Relaxed point defects in SiB3N4 (R-3m)

Each is one defect in a periodic cell, named by the atoms that it adds and removes. Nearby atoms may have rearranged, and its site needn't be the most stable one. Unless it was free, the lattice is the bulk crystal's, which may come from another functional.

One interstitial Si atom (B36N48Si13, charge +3, atomic moments summing to 0.6 μB), loosely relaxed in r2SCAN+rVV10:
97
Lattice="5.1635 -8.9434 0 -2.5817 -7.4528 6.7688 -7.7452 -1.4906 -6.7688" pbc="T T T"
Si -5.166 -6.011 -5.665
Si -2.575 -10.457 -5.537
N -5.135 -4.409 -5.061
N -5.162 -8.985 -4.989
N -3.803 -6.785 -5.015
N -7.728 -4.503 -4.991
B -6.432 -3.76 -4.969
N -6.346 -2.308 -4.955
N -3.936 -11.261 -4.942
N -2.579 -8.9 -4.884
B -3.865 -8.229 -4.939
N -3.772 -8.126 -2.067
N -5.162 -10.528 -2.007
N -6.549 -8.134 -2.048
B -6.476 -6.682 -1.964
B -3.847 -6.675 -1.953
B -6.457 -11.193 -1.925
B -3.867 -11.192 -1.921
B -7.77 -8.924 -1.932
B -2.553 -8.919 -1.943
B -9.031 -6.702 -1.857
N -7.749 -6.029 -1.881
N -5.161 -5.95 -1.855
B -5.162 -13.393 -1.846
N -3.938 -12.62 -1.819
N -1.219 -12.618 -1.831
B -1.283 -11.176 -1.81
N -2.579 -10.418 -1.836
N -1.347 -8.144 -1.826
B -1.294 -6.696 -1.839
B 1.301 -6.697 -1.787
N -2.575 -6.015 -1.843
N 0 -5.947 -1.752
B -5.165 -4.449 -1.806
B 0.002 -4.449 -1.768
N -0.001 -10.499 -1.691
N 1.356 -8.143 -1.666
N -3.94 -3.676 -1.654
Si -5.156 -8.918 -1.647
N -1.225 -3.675 -1.633
B -3.925 -2.251 -1.553
B 2.582 -8.861 -1.55
B -1.237 -2.252 -1.549
N -2.581 -1.461 -1.43
Si -2.578 -13.421 -1.221
Si -0.039 -8.912 -1.081
Si -2.585 -4.517 -1.061
Si -5.146 -8.921 0.705
Si -2.577 -13.474 1.118
Si -0.01 -8.962 1.24
Si -2.577 -4.533 1.265
N -5.16 -11.967 1.695
N -2.602 -11.877 1.733
B -6.446 -11.244 1.729
N -2.581 -16.44 1.804
N -1.221 -14.279 1.788
N -3.932 -14.237 1.789
B -5.164 -13.492 1.77
N -0.015 -11.982 1.793
B -3.876 -11.251 1.754
B -1.31 -11.223 1.82
B 3.865 -11.215 1.849
N -1.392 -9.769 1.832
N 1.352 -9.776 1.822
N -6.419 -9.714 1.77
N -3.9 -9.718 1.806
B -7.755 -8.971 1.816
B 2.58 -9.001 1.836
B 1.289 -6.732 1.846
N 1.235 -5.287 1.788
B 0.016 -4.517 1.85
B -3.902 -15.672 1.854
B -1.317 -15.694 1.885
B -0.009 -13.483 1.86
N 2.579 -11.892 1.852
B 1.3 -11.219 1.854
B -2.566 -8.972 1.855
N -2.579 -7.497 1.856
N 0.006 -7.411 1.906
B -3.851 -6.754 1.932
B -1.251 -6.725 1.919
N -3.955 -5.339 1.878
N -1.214 -5.291 1.907
N -5.165 -7.55 1.965
Si -5.178 -9.105 3.021
N -0.001 -13.491 4.906
N -1.365 -11.126 4.935
N 1.357 -11.133 4.925
N 0 -8.932 4.934
B 1.284 -14.148 4.968
N 2.583 -13.403 4.991
B -1.298 -9.687 4.952
N -1.232 -6.66 4.95
N 1.224 -15.595 5.091
N -2.582 -9.009 5.064
Si -0.001 -11.925 5.541
Si -2.548 -7.425 5.681

One interstitial Si atom (B36N48Si13, charge +1, atomic moments summing to 0.5 μB), loosely relaxed in r2SCAN+rVV10:
97
Lattice="5.1635 -8.9434 0 -2.5817 -7.4528 6.7688 -7.7452 -1.4906 -6.7688" pbc="T T T"
Si -5.166 -6.037 -5.692
Si -2.567 -10.478 -5.509
N -3.789 -6.803 -5.062
N -5.13 -4.441 -5.108
N -5.149 -9.007 -4.953
N -7.723 -4.532 -4.983
B -6.416 -3.787 -4.987
N -6.344 -2.34 -4.958
N -3.921 -11.284 -4.897
N -2.566 -8.917 -4.865
B -3.85 -8.243 -4.926
N -6.554 -8.107 -2.07
N -3.784 -8.098 -2.095
B -6.485 -6.66 -1.996
B -3.853 -6.651 -1.967
N -1.233 -12.589 -1.864
B -6.46 -11.152 -1.896
B -3.886 -11.151 -1.881
N -5.172 -10.48 -1.939
B -7.771 -8.894 -1.926
B -2.57 -8.886 -1.915
B -9.041 -6.677 -1.858
N -7.762 -6.001 -1.934
N -5.171 -5.921 -1.876
B -5.17 -13.361 -1.831
N -3.947 -12.59 -1.795
B -1.3 -11.139 -1.764
N -2.599 -10.386 -1.814
N -8.984 -8.122 -1.784
N -1.361 -8.114 -1.75
B -1.306 -6.667 -1.798
B 1.289 -6.681 -1.764
N -2.584 -5.982 -1.834
B -5.17 -4.411 -1.803
N -0.01 -5.921 -1.712
B -0.016 -4.414 -1.72
B 1.237 -11.127 -1.576
N 1.344 -8.116 -1.597
N -3.96 -3.646 -1.591
B -1.272 -2.199 -1.556
N -0.051 -10.472 -1.547
Si -5.164 -8.854 -1.534
B 2.576 -8.848 -1.47
N -1.222 -3.648 -1.517
N -2.581 -1.41 -1.289
Si -2.573 -13.406 -1.239
Si -0.05 -8.88 -0.994
Si -2.605 -4.49 -1.027
Si -5.12 -8.907 0.759
Si -2.547 -13.5 1.087
Si 0.004 -8.978 1.312
Si -2.586 -4.564 1.307
N -6.474 -9.77 1.435
N -3.773 -9.785 1.368
N -5.142 -11.986 1.5
B -6.439 -11.247 1.518
B -3.839 -11.241 1.517
N -2.57 -16.469 1.724
N -3.921 -14.261 1.722
B -5.146 -13.497 1.673
N -2.572 -11.91 1.682
B -7.73 -9.019 1.67
B -2.567 -9.033 1.706
B -3.88 -15.698 1.815
B -1.288 -15.733 1.841
N -1.212 -14.301 1.789
N 0.01 -12.014 1.826
B -1.293 -11.252 1.817
N -2.569 -7.533 1.81
N 1.245 -5.312 1.786
B 0.005 -13.516 1.895
N 2.593 -11.917 1.886
B 1.312 -11.245 1.892
B 3.877 -11.24 1.872
N -1.362 -9.805 1.873
N 1.368 -9.798 1.881
B 2.595 -9.025 1.884
N -5.162 -7.555 1.921
B -3.86 -6.805 1.926
B -1.256 -6.762 1.933
B 1.299 -6.754 1.89
N -3.942 -5.37 1.944
N -1.204 -5.323 1.908
B 0.021 -4.544 1.852
N 0.018 -7.43 1.984
Si -5.328 -9.314 3.289
N -0.012 -13.471 4.88
N -1.375 -11.101 4.931
N 1.348 -11.102 4.933
N -0.007 -8.902 4.939
B 1.274 -14.13 4.981
N 2.574 -13.373 4.998
B -1.313 -9.655 4.957
N -2.578 -8.98 5.091
N 1.217 -15.561 5.158
Si -0.015 -11.909 5.524
Si -2.553 -7.41 5.713

One interstitial Si atom (B36N48Si13, charge -1, atomic moments summing to 0.4 μB), loosely relaxed in r2SCAN+rVV10:
97
Lattice="5.1635 -8.9434 0 -2.5817 -7.4528 6.7688 -7.7452 -1.4906 -6.7688" pbc="T T T"
Si -5.136 -5.956 -5.554
N -5.109 -4.367 -4.959
N -3.753 -6.71 -4.919
Si -2.642 -10.469 -4.833
N -6.465 -6.711 -4.828
N -5.107 -8.891 -4.697
B -3.813 -8.136 -4.694
N -7.675 -4.446 -4.731
B -6.37 -3.705 -4.737
N -6.302 -2.259 -4.581
N -2.523 -8.804 -4.542
N -3.911 -11.216 -3.86
B -3.927 -11.219 -2.222
N -2.613 -1.514 -2.225
N 1.336 -8.173 -1.975
N -1.247 -3.709 -2.003
B -3.899 -2.255 -1.996
B 1.28 -6.726 -1.874
B -0.02 -4.475 -1.879
N -3.958 -3.705 -1.881
B -5.196 -13.43 -1.825
N -3.987 -12.682 -1.799
N -1.243 -12.64 -1.762
B -6.482 -11.205 -1.843
B -1.294 -11.182 -1.784
N -5.229 -10.536 -1.832
N 0.005 -10.52 -1.795
N -2.575 -10.437 -1.772
B -7.793 -8.957 -1.824
N -6.57 -8.179 -1.769
N -3.81 -8.173 -1.771
B -9.071 -6.742 -1.805
B -5.189 -4.474 -1.79
B -2.575 -8.956 -1.736
B -6.506 -6.736 -1.749
B -3.88 -6.729 -1.732
B -1.321 -6.73 -1.705
N -7.788 -6.07 -1.72
N -5.193 -5.98 -1.7
N -2.6 -6.049 -1.685
N -0.019 -5.974 -1.743
N -1.357 -8.166 -1.623
Si -5.187 -8.992 -1.205
Si 0.075 -8.957 -1.152
Si -2.572 -4.415 -1.215
Si -2.632 -13.409 -1.149
Si 3.902 -9.561 0.235
Si -5.137 -8.924 1.086
Si -2.549 -13.395 1.179
Si 0.141 -8.925 1.203
Si -2.503 -4.36 1.153
N -2.521 -7.414 1.635
N -5.111 -11.893 1.723
B -3.806 -11.135 1.739
N -3.745 -9.695 1.677
N -1.294 -9.698 1.687
B -2.518 -8.922 1.694
N -5.113 -7.337 1.683
B -3.826 -6.66 1.69
N -3.886 -5.21 1.663
B -1.23 -15.617 1.793
N -1.172 -14.17 1.794
B -5.113 -13.393 1.837
B 0.053 -13.396 1.76
N 0.053 -11.894 1.771
N -2.529 -11.811 1.781
B -6.413 -11.144 1.791
B -1.248 -11.139 1.765
N -6.481 -9.7 1.773
N 0.059 -7.342 1.821
B -1.222 -6.664 1.754
N -1.17 -5.213 1.78
N -2.535 -16.369 1.858
N -3.894 -14.171 1.86
B 0.053 -4.449 1.942
B -3.832 -15.611 1.998
N 2.634 -11.81 1.974
B 1.348 -11.143 1.973
N 1.405 -9.704 2.026
B -7.69 -8.929 1.95
B 1.338 -6.67 1.972
B 3.918 -11.124 2.15
B 2.67 -8.948 2.107
N 1.179 -15.58 4.37
N -2.581 -9.073 4.409
B -0.04 -16.383 4.543
B -3.882 -9.735 4.535
B 1.241 -14.175 4.741
B -1.327 -9.724 4.759
N 1.311 -11.171 4.935
N -1.281 -6.701 4.932
N -0.028 -13.512 4.957
N 2.536 -13.453 4.958
N -1.389 -11.156 4.973
N -0.053 -8.965 4.953
Si -2.743 -7.535 5.12
Si -0.024 -11.944 5.621

One interstitial B atom (B37N48Si12, charge +1), loosely relaxed in r2SCAN+rVV10:
97
Lattice="5.1635 -8.9434 0 -2.5817 -7.4528 6.7688 -7.7452 -1.4906 -6.7688" pbc="T T T"
Si -2.667 -10.413 -5.864
Si -5.161 -5.837 -5.377
N -6.486 -2.316 -5.237
N -2.636 -8.895 -5.113
B -3.909 -8.208 -5.029
N -3.813 -6.773 -4.967
N -6.587 -6.676 -4.962
B -6.963 -3.599 -4.769
B -3.807 -3.766 -4.674
N -4.927 -4.55 -4.182
B -6.09 -4.029 -3.534
N -1.092 -12.682 -2.038
N -3.864 -12.626 -1.924
B -6.381 -11.176 -1.854
B -3.826 -11.183 -1.907
B -1.201 -11.138 -1.867
N -5.093 -10.503 -1.884
B -7.683 -8.918 -1.876
B 2.623 -8.898 -1.861
N -1.295 -8.156 -1.856
B -8.962 -6.697 -1.882
B -1.223 -2.239 -1.869
B -5.107 -13.394 -1.845
N -6.322 -12.616 -1.752
N -2.504 -10.447 -1.828
B -2.515 -8.923 -1.824
N -6.458 -8.152 -1.785
B -1.237 -6.707 -1.805
N -7.668 -6.029 -1.813
N -2.518 -6.041 -1.757
B 0.065 -4.441 -1.777
N -1.17 -3.681 -1.789
N -2.523 -1.471 -1.776
N 0.062 -10.511 -1.74
N -3.738 -8.172 -1.704
N 1.411 -8.13 -1.739
B -6.397 -6.719 -1.743
B -3.78 -6.731 -1.699
B 1.366 -6.679 -1.679
N 0.058 -5.944 -1.691
B -3.802 -2.228 -1.723
N -5.084 -5.974 -1.58
B -5.005 -4.501 -1.639
N -3.862 -3.669 -1.568
Si -2.528 -13.393 -1.231
Si -5.123 -8.978 -1.149
Si 0.039 -8.912 -1.137
Si -2.465 -4.492 -1.068
Si -2.573 -13.41 1.139
Si -5.217 -9.009 1.199
Si -0.058 -8.92 1.204
Si -2.635 -4.507 1.233
N 3.702 -9.722 1.53
N -0.24 -3.007 1.466
N -3.954 -14.246 1.628
B 3.677 -11.166 1.57
N -2.629 -16.466 1.658
B -3.924 -15.696 1.666
B -7.827 -9.032 1.727
B 2.503 -8.939 1.73
N 2.516 -7.432 1.722
B -1.333 -15.697 1.778
N -1.273 -14.247 1.791
B -5.162 -13.472 1.773
B -0.059 -13.459 1.829
N -5.146 -11.967 1.79
N -2.61 -11.873 1.822
N -0.078 -11.946 1.776
N 2.444 -11.848 1.761
B -3.874 -11.202 1.834
B -1.35 -11.182 1.835
B 1.196 -11.17 1.82
N -1.408 -9.735 1.816
N 1.284 -9.722 1.835
N -2.637 -7.473 1.809
N -5.22 -7.423 1.796
N -0.045 -7.345 1.824
B -3.946 -6.735 1.843
B 1.23 -6.654 1.815
N -4.004 -5.285 1.824
B -0.115 -4.482 1.752
N -6.585 -9.805 1.853
N -3.848 -9.76 1.85
B -2.634 -8.973 1.854
B -1.342 -6.713 1.887
N -1.298 -5.274 1.909
N 1.25 -15.563 4.782
N -2.531 -9.013 4.8
N -1.158 -6.649 4.84
B -1.247 -9.682 4.89
B 1.321 -14.122 4.974
N 2.645 -13.398 4.977
N -1.297 -11.121 5.002
N 0.06 -8.93 4.95
N 0.06 -13.452 5.229
Si -2.555 -7.427 5.38
Si 0.057 -11.82 5.743

One interstitial B atom (B37N48Si12, charge +3), loosely relaxed in r2SCAN+rVV10:
97
Lattice="5.1635 -8.9434 0 -2.5817 -7.4528 6.7688 -7.7452 -1.4906 -6.7688" pbc="T T T"
Si -2.561 -10.449 -5.612
Si -5.144 -5.959 -5.57
N -5.163 -8.96 -5.018
N -2.581 -8.885 -4.964
N -7.724 -4.474 -5.007
N -6.333 -2.272 -4.97
B -3.865 -8.211 -4.948
N -3.804 -6.761 -4.914
N -6.511 -6.749 -4.95
N -5.126 -4.372 -4.921
B -6.427 -3.722 -4.93
N -2.58 -1.508 -2.286
N -5.159 -10.558 -1.975
N -6.543 -8.161 -1.971
N -3.779 -8.164 -1.952
B -3.947 -2.296 -1.953
B -6.451 -11.226 -1.899
B -3.868 -11.227 -1.874
N -0.005 -10.526 -1.865
B -7.765 -8.95 -1.91
B -2.555 -8.949 -1.886
B 2.584 -8.873 -1.941
B -6.475 -6.708 -1.873
B -3.849 -6.711 -1.887
N -3.937 -3.71 -1.866
B -1.213 -2.295 -1.948
B -5.161 -13.423 -1.797
N -3.936 -12.653 -1.762
N -1.224 -12.65 -1.752
B -1.294 -11.212 -1.814
N -2.582 -10.449 -1.795
N -1.349 -8.172 -1.82
N 1.356 -8.176 -1.841
B -9.024 -6.726 -1.807
B -1.295 -6.727 -1.82
B 1.306 -6.715 -1.776
N -7.745 -6.055 -1.758
N -2.575 -6.052 -1.821
N -5.16 -5.98 -1.793
B -5.177 -4.484 -1.815
B 0.015 -4.483 -1.787
N -1.225 -3.707 -1.836
N 0.005 -5.977 -1.725
Si -5.165 -8.964 -1.562
Si -0.002 -8.964 -1.183
Si -2.587 -4.493 -1.176
Si -2.585 -13.435 -1.11
Si -5.166 -8.962 0.863
Si -2.595 -13.438 1.234
Si -0.019 -8.958 1.171
Si -2.585 -4.503 1.174
N -0.02 -11.954 1.779
N 2.576 -11.871 1.792
B -1.319 -11.189 1.849
B 1.298 -11.193 1.816
B 3.864 -11.19 1.8
N -1.411 -9.736 1.801
N 1.346 -9.75 1.788
N 3.81 -9.746 1.765
B 2.58 -8.975 1.791
N 0.003 -7.389 1.808
B 1.286 -6.707 1.81
N -3.957 -5.315 1.804
N -1.219 -5.264 1.816
B 0.012 -4.492 1.822
N -2.581 -16.411 1.901
B -3.903 -15.656 1.892
N -1.222 -14.256 1.864
N -3.936 -14.216 1.908
B -5.165 -13.465 1.916
B -0.01 -13.459 1.853
N -5.165 -11.94 1.921
N -2.616 -11.84 1.863
N -2.581 -7.467 1.876
B -1.256 -6.7 1.858
B -1.316 -15.676 1.991
B -6.435 -11.203 1.987
B -3.894 -11.213 1.992
B -7.739 -8.934 1.965
B -2.585 -8.935 1.957
B -3.85 -6.732 1.958
N -6.38 -9.662 2.082
N -3.942 -9.667 2.08
N -5.16 -7.542 2.079
B -5.16 -8.948 2.896
N 1.23 -15.628 4.918
B -1.284 -9.722 4.929
N -2.573 -9.034 4.884
N 0.005 -8.961 4.945
N -1.227 -6.684 4.926
B 1.284 -14.166 4.982
N 0.002 -13.509 5.031
N 2.583 -13.433 5.036
N -1.355 -11.158 4.994
N 1.357 -11.165 4.959
Si 0.013 -11.928 5.647
Si -2.572 -7.473 5.568

One interstitial B atom (B37N48Si12, charge -1), loosely relaxed in r2SCAN+rVV10:
97
Lattice="5.1635 -8.9434 0 -2.5817 -7.4528 6.7688 -7.7452 -1.4906 -6.7688" pbc="T T T"
Si -5.166 -5.947 -5.774
Si -2.564 -10.415 -5.647
N -5.126 -4.312 -5.456
N -3.813 -6.706 -5.062
N -3.932 -11.193 -5.005
N -5.159 -8.908 -5.05
N -2.583 -8.833 -5.017
B -3.857 -8.151 -5.014
N -6.37 -2.209 -5.032
B -6.401 -3.713 -4.754
B -6.06 -4.069 -3.161
B -5.109 -4.58 -1.985
B -5.167 -13.43 -1.865
B 2.585 -8.962 -1.851
B 1.304 -6.748 -1.918
B -0.003 -4.485 -1.87
N -3.945 -12.663 -1.773
B -6.452 -11.217 -1.843
B -3.897 -11.216 -1.76
B -7.748 -8.968 -1.831
B -2.59 -8.953 -1.757
N -1.363 -8.186 -1.806
N 1.359 -8.19 -1.842
B -9.011 -6.739 -1.845
B -1.31 -6.739 -1.816
N -7.726 -6.062 -1.755
N 0.003 -5.992 -1.814
N -1.222 -3.718 -1.812
B -3.881 -2.287 -1.755
B -1.278 -2.271 -1.817
N -1.274 -12.622 -1.704
B -1.306 -11.161 -1.696
N -5.173 -10.546 -1.748
N -0.012 -10.536 -1.728
N -2.599 -10.449 -1.675
N -6.53 -8.209 -1.742
N -3.805 -8.211 -1.701
B -6.445 -6.769 -1.706
B -3.866 -6.769 -1.683
N -2.587 -6.076 -1.734
N -3.922 -3.705 -1.703
N -2.58 -1.513 -1.739
N -5.151 -6.068 -1.569
Si 0.008 -8.942 -1.167
Si -2.618 -13.45 -1.07
Si -5.179 -8.985 -1.085
Si -2.567 -4.491 -1.127
Si -2.583 -13.399 1.245
Si 0.012 -8.904 1.194
Si -2.565 -4.456 1.2
Si -5.179 -8.931 1.253
B -6.476 -11.154 1.643
N -5.146 -11.895 1.684
N 1.232 -5.203 1.736
N -0.041 -2.972 1.668
N -2.572 -16.351 1.775
B -3.885 -15.618 1.824
B -5.174 -13.394 1.774
B 0.009 -13.4 1.839
N 0.001 -11.897 1.776
N -2.575 -11.818 1.834
N 2.569 -11.819 1.799
B 3.863 -11.159 1.767
B -3.858 -11.149 1.821
B -1.295 -11.146 1.835
B 1.303 -11.145 1.821
N -3.795 -9.705 1.844
N -1.352 -9.7 1.804
N 1.368 -9.698 1.811
B -7.751 -8.926 1.818
B -2.577 -8.931 1.84
B 2.597 -8.929 1.791
N -2.578 -7.431 1.792
N 0.012 -7.338 1.828
B -3.882 -6.677 1.846
B 1.289 -6.649 1.791
N -3.936 -5.233 1.818
B -0.009 -4.444 1.772
B -1.275 -15.616 1.854
N -3.948 -14.169 1.866
N -1.215 -14.171 1.854
N -6.52 -9.708 1.904
N -5.16 -7.351 1.857
B -1.275 -6.676 1.857
N -1.222 -5.242 1.86
B 1.282 -14.204 4.833
N 0.002 -13.532 4.771
N 1.227 -15.644 4.886
N 2.584 -13.444 4.94
N -1.362 -11.17 4.857
N 1.355 -11.173 4.868
B -1.304 -9.725 4.901
N -2.581 -9.049 4.943
N -0.006 -8.975 4.947
N -1.223 -6.693 4.911
Si -0.008 -11.989 5.463
Si -2.584 -7.469 5.564

One interstitial B atom (B37N48Si12, charge -3), loosely relaxed in r2SCAN+rVV10:
97
Lattice="5.1635 -8.9434 0 -2.5817 -7.4528 6.7688 -7.7452 -1.4906 -6.7688" pbc="T T T"
Si -2.513 -10.464 -5.6
Si -5.159 -5.888 -5.609
N -3.923 -11.214 -4.999
N -5.159 -8.94 -5.045
N -2.58 -8.867 -4.99
B -3.861 -8.19 -4.994
N -3.807 -6.743 -5
N -7.737 -4.466 -4.967
N -5.164 -4.41 -4.761
B -6.431 -3.714 -4.832
N -6.399 -2.267 -4.755
B -5.184 -13.403 -1.866
B -3.896 -11.178 -1.852
N -5.131 -10.509 -1.918
N -6.505 -8.127 -1.911
B -9.038 -6.727 -1.863
N -3.936 -12.636 -1.833
B -6.495 -11.157 -1.775
B -1.287 -11.182 -1.783
N -0.005 -10.51 -1.777
B -7.749 -8.988 -1.766
N -1.371 -8.165 -1.784
N 1.364 -8.153 -1.776
B -6.467 -6.724 -1.847
B -1.306 -6.722 -1.789
N -2.591 -6.053 -1.765
N -7.749 -6.03 -1.836
B -5.165 -4.46 -1.771
B 0.005 -4.459 -1.848
N -3.946 -3.682 -1.752
N -1.244 -3.699 -1.838
B -3.885 -2.234 -1.786
B -1.278 -2.234 -1.84
N -1.224 -12.629 -1.745
N -2.576 -10.434 -1.73
B -2.608 -8.935 -1.742
B 2.597 -8.926 -1.732
N -3.829 -8.172 -1.65
B -3.878 -6.733 -1.731
B 1.311 -6.7 -1.74
N -5.161 -5.953 -1.717
N -0.012 -5.976 -1.739
N -2.597 -1.489 -1.726
Si -2.608 -13.429 -1.178
Si -5.283 -9.011 -1.166
Si -0.001 -8.938 -1.156
Si -2.571 -4.471 -1.163
B -7.741 -10.433 -0.785
Si -2.591 -13.419 1.177
Si -5.23 -8.983 1.179
Si 0.002 -8.939 1.176
Si -2.573 -4.468 1.186
N -2.582 -16.401 1.823
B -3.888 -15.648 1.837
B -1.279 -15.648 1.838
N -3.94 -14.2 1.841
N -1.224 -14.199 1.817
B -5.17 -13.429 1.831
B 0 -13.427 1.825
N -5.172 -11.924 1.814
N 0.002 -11.924 1.761
N -2.587 -11.848 1.81
N 2.59 -11.844 1.818
B -3.867 -11.171 1.831
B -1.306 -11.17 1.82
B 1.31 -11.166 1.828
B 3.87 -11.164 1.825
N -3.818 -9.73 1.78
N -1.373 -9.732 1.752
N 1.376 -9.73 1.753
B -2.593 -8.96 1.8
B 2.597 -8.955 1.791
N -2.584 -7.451 1.75
N -5.168 -7.383 1.785
N 0.004 -7.356 1.757
B -3.889 -6.71 1.806
B -1.275 -6.698 1.83
B 1.287 -6.688 1.789
N -3.941 -5.259 1.807
N -1.22 -5.25 1.826
N 1.231 -5.243 1.762
B 0.009 -4.48 1.825
B -6.481 -11.168 1.943
N -6.511 -9.722 2.019
B -7.746 -8.971 1.951
N -0.007 -8.943 4.323
N 1.365 -11.171 4.834
N -1.249 -6.644 4.846
N -1.381 -11.177 4.866
N -2.624 -9.021 4.881
N 2.576 -13.416 5.015
B -1.257 -9.668 5.02
N 1.231 -15.617 5.118
B 1.279 -14.165 5.06
N -0.003 -13.479 5.106
Si 0.003 -11.806 5.588
Si -2.48 -7.505 5.599

One interstitial B atom (B37N48Si12, charge +2, atomic moments summing to 0.4 μB), loosely relaxed in r2SCAN+rVV10:
97
Lattice="5.1635 -8.9434 0 -2.5817 -7.4528 6.7688 -7.7452 -1.4906 -6.7688" pbc="T T T"
Si -2.549 -10.458 -5.609
Si -5.139 -5.956 -5.568
N -5.162 -8.972 -5.042
N -2.578 -8.896 -4.958
B -3.863 -8.223 -4.951
N -6.512 -6.76 -4.977
N -7.723 -4.484 -5.012
N -6.326 -2.284 -4.965
N -3.802 -6.773 -4.928
N -5.12 -4.379 -4.905
B -6.419 -3.732 -4.928
N -2.58 -1.498 -2.256
N -3.79 -8.15 -2.08
N -6.535 -8.146 -2.083
B -3.852 -6.707 -1.954
B -6.447 -11.202 -1.886
B -3.873 -11.203 -1.856
N -5.159 -10.536 -1.938
N -0.005 -10.517 -1.857
B -7.75 -8.932 -1.945
B -2.574 -8.933 -1.928
B 2.584 -8.87 -1.927
B -6.476 -6.703 -1.938
B -3.943 -2.285 -1.944
B -1.218 -2.286 -1.937
B -5.16 -13.405 -1.795
N -3.937 -12.637 -1.756
B -1.296 -11.199 -1.813
N -2.581 -10.436 -1.811
N -1.359 -8.162 -1.831
N 1.355 -8.168 -1.822
B -9.022 -6.715 -1.821
B -1.3 -6.719 -1.828
B 1.305 -6.707 -1.767
N -7.745 -6.041 -1.789
N -5.163 -5.969 -1.837
N -2.578 -6.043 -1.841
B -5.176 -4.475 -1.813
B 0.014 -4.472 -1.773
N -3.938 -3.7 -1.83
N -1.225 -3.699 -1.801
N -1.225 -12.639 -1.746
N 0.002 -5.968 -1.719
Si -5.165 -8.922 -1.526
Si -0.017 -8.954 -1.184
Si -2.589 -4.497 -1.166
Si -2.586 -13.432 -1.116
Si -5.148 -8.874 0.77
Si -2.597 -13.447 1.239
Si -0.031 -8.967 1.172
Si -2.588 -4.523 1.185
N 3.81 -9.76 1.742
B -0.01 -13.48 1.84
N -0.024 -11.97 1.769
N 2.575 -11.883 1.789
B -1.326 -11.201 1.846
B 1.293 -11.209 1.8
B 3.865 -11.203 1.789
N 1.347 -9.765 1.761
N -1.417 -9.749 1.804
B 2.579 -8.986 1.769
N 0.003 -7.399 1.809
B 1.288 -6.72 1.802
N -3.959 -5.338 1.805
N -1.219 -5.277 1.831
B 0.012 -4.503 1.815
N -2.586 -16.426 1.943
B -3.896 -15.672 1.912
N -1.222 -14.274 1.85
N -3.935 -14.227 1.917
B -5.164 -13.471 1.925
N -2.619 -11.853 1.87
N -2.575 -7.482 1.924
B -1.262 -6.718 1.882
B -1.312 -15.701 1.99
N -5.162 -11.953 1.956
B -6.425 -11.197 2.032
B -3.897 -11.208 2.032
B -7.718 -8.956 1.996
B -2.605 -8.958 1.985
B -3.856 -6.762 1.964
N -5.164 -7.556 2.096
N -6.388 -9.688 2.178
N -3.936 -9.693 2.165
B -5.162 -8.984 2.884
N 1.23 -15.619 4.938
B -1.282 -9.707 4.927
N -2.574 -9.026 4.897
N 0.004 -8.946 4.928
N -1.22 -6.672 4.918
B 1.286 -14.158 4.989
N 0.002 -13.501 5.031
N 2.584 -13.42 5.036
N -1.354 -11.146 4.996
N 1.359 -11.148 4.954
Si 0.016 -11.914 5.638
Si -2.559 -7.463 5.57

One interstitial B atom (B37N48Si12, charge -2, atomic moments summing to 0.5 μB), loosely relaxed in r2SCAN+rVV10:
97
Lattice="5.1635 -8.9434 0 -2.5817 -7.4528 6.7688 -7.7452 -1.4906 -6.7688" pbc="T T T"
Si -2.525 -10.464 -5.584
Si -5.16 -5.903 -5.585
N -5.165 -8.948 -5.05
N -2.583 -8.872 -4.977
B -3.865 -8.197 -4.984
N -3.809 -6.751 -4.98
N -7.741 -4.475 -4.962
N -5.167 -4.414 -4.76
B -6.436 -3.722 -4.827
N -6.401 -2.274 -4.766
B -7.744 -8.925 -1.977
N -5.114 -10.498 -1.893
N -6.5 -8.139 -1.919
B -5.173 -13.393 -1.84
N -3.927 -12.631 -1.819
B -3.878 -11.175 -1.847
B -1.28 -11.18 -1.798
N -0.001 -10.507 -1.812
B -2.593 -8.927 -1.767
B 2.59 -8.92 -1.761
N -1.366 -8.151 -1.806
N 1.36 -8.147 -1.797
B -9.032 -6.714 -1.842
B -6.461 -6.714 -1.831
B -1.305 -6.707 -1.803
B 1.309 -6.695 -1.764
N -7.743 -6.037 -1.8
N -2.588 -6.037 -1.77
N -0.008 -5.964 -1.751
B -5.165 -4.452 -1.769
B 0.005 -4.45 -1.842
N -3.943 -3.682 -1.762
N -1.24 -3.687 -1.834
B -3.885 -2.234 -1.807
B -1.288 -2.227 -1.841
N -1.225 -12.627 -1.743
B -6.447 -11.151 -1.718
N -2.567 -10.428 -1.746
N -3.814 -8.158 -1.681
B -3.867 -6.719 -1.743
N -5.161 -5.952 -1.709
N -2.6 -1.481 -1.747
Si -5.234 -8.989 -1.17
Si -0.002 -8.938 -1.185
Si -2.569 -4.458 -1.153
Si -2.601 -13.419 -1.148
B -7.738 -10.527 -0.752
Si -2.59 -13.421 1.19
Si -5.226 -8.981 1.186
Si -0.001 -8.951 1.151
Si -2.581 -4.47 1.18
N -2.587 -7.458 1.734
N 0 -7.367 1.741
N -2.586 -16.407 1.826
B -3.89 -15.651 1.848
B -1.284 -15.652 1.847
N -3.941 -14.204 1.847
N -1.229 -14.204 1.833
B -5.171 -13.435 1.844
B -0.003 -13.434 1.833
N -5.174 -11.931 1.822
N -2.589 -11.855 1.834
N -0.003 -11.932 1.769
N 2.582 -11.853 1.836
B -3.87 -11.178 1.84
B -1.309 -11.175 1.826
B 1.303 -11.174 1.831
B 3.863 -11.176 1.83
N -3.818 -9.737 1.774
N -1.372 -9.736 1.751
N 1.368 -9.737 1.754
N 3.813 -9.734 1.766
B -2.594 -8.966 1.788
B 2.589 -8.963 1.783
N -5.172 -7.385 1.789
B -3.892 -6.714 1.8
B -1.28 -6.706 1.8
B 1.282 -6.697 1.773
N -3.943 -5.264 1.806
N -1.226 -5.259 1.816
N 1.225 -5.253 1.771
B 0.001 -4.489 1.824
B -6.481 -11.175 1.947
N -6.515 -9.727 2.003
B -7.749 -8.974 1.961
N -0.002 -8.914 4.408
N -1.242 -6.652 4.847
N -1.376 -11.157 4.901
N 1.372 -11.155 4.886
N -2.632 -9.008 4.9
B 1.281 -14.157 5.042
N 2.585 -13.411 5.028
N 1.226 -15.605 5.085
N 0.001 -13.476 5.075
B -1.296 -9.66 5.066
Si 0.002 -11.834 5.597
Si -2.518 -7.486 5.596
